Relaxed crystal structures

La3Ni4 (Cmcm), relaxed in r2SCAN:
{"group": "Cmcm", "cell": {"a": 4.351, "b": 9.321, "c": 13.841}, "sites": [["La", "4c", 0, 0.0389, 0.25], ["La", "8f", 0, 0.2553, 0.5981], ["Ni", "4a", 0, 0, 0], ["Ni", "4c", 0, 0.3405, 0.25], ["Ni", "8f", 0, 0.4536, 0.0837]]}

La2Ni17 (R-3m), relaxed in r2SCAN:
{"group": "R-3m", "cell": {"a": 8.347, "c": 12.058}, "sites": [["La", "6c", 0, 0, 0.3413], ["Ni", "6c", 0, 0, 0.0972], ["Ni", "9d", 0.5, 0, 0.5], ["Ni", "18f", 0.2855, 0, 0], ["Ni", "18h", 0.5024, 0.4976, 0.1563]]}

La2Ni17 (P6/mmm), relaxed in r2SCAN:
{"group": "P6/mmm", "cell": {"a": 4.817, "c": 12.082}, "sites": [["La", "2e", 0, 0, 0.3374], ["Ni", "2e", 0, 0, 0.0919], ["Ni", "2c", "1/3", "2/3", 0], ["Ni", "6i", 0.5, 0, 0.1635], ["Ni", "4h", "1/3", "2/3", 0.3334], ["Ni", "3g", 0.5, 0, 0.5]]}

La3Ni26 (P-3m1), relaxed in r2SCAN:
{"group": "P-3m1", "cell": {"a": 4.941, "c": 17.67}, "sites": [["La", "1a", 0, 0, 0], ["La", "2c", 0, 0, 0.2316], ["Ni", "2d", "1/3", "2/3", 0.0001], ["Ni", "6i", 0.5001, 0.4999, 0.1116], ["Ni", "2d", "1/3", "2/3", 0.2212], ["Ni", "2d", "1/3", "2/3", 0.7783], ["Ni", "6i", 0.4988, 0.5012, 0.3331], ["Ni", "2d", "1/3", "2/3", 0.4435], ["Ni", "6i", 0.8347, 0.1653, 0.4433]]}

LaNi8 (R-3m), relaxed in r2SCAN:
{"group": "R-3m", "cell": {"a": 8.406, "c": 11.756}, "sites": [["La", "6c", 0, 0, 0.3319], ["Ni", "3a", 0, 0, 0], ["Ni", "9d", 0.5, 0, 0.5], ["Ni", "18f", 0.2962, 0, 0], ["Ni", "18h", 0.5015, 0.4985, 0.158]]}

La6Ni23 (Fm-3m), relaxed in r2SCAN:
{"group": "Fm-3m", "cell": {"a": 11.952}, "sites": [["La", "24e", 0.2203, 0, 0], ["Ni", "4b", 0.5, 0.5, 0.5], ["Ni", "24d", 0, 0.25, 0.25], ["Ni", "32f", 0.375, 0.375, 0.375], ["Ni", "32f", 0.1784, 0.1784, 0.1784]]}
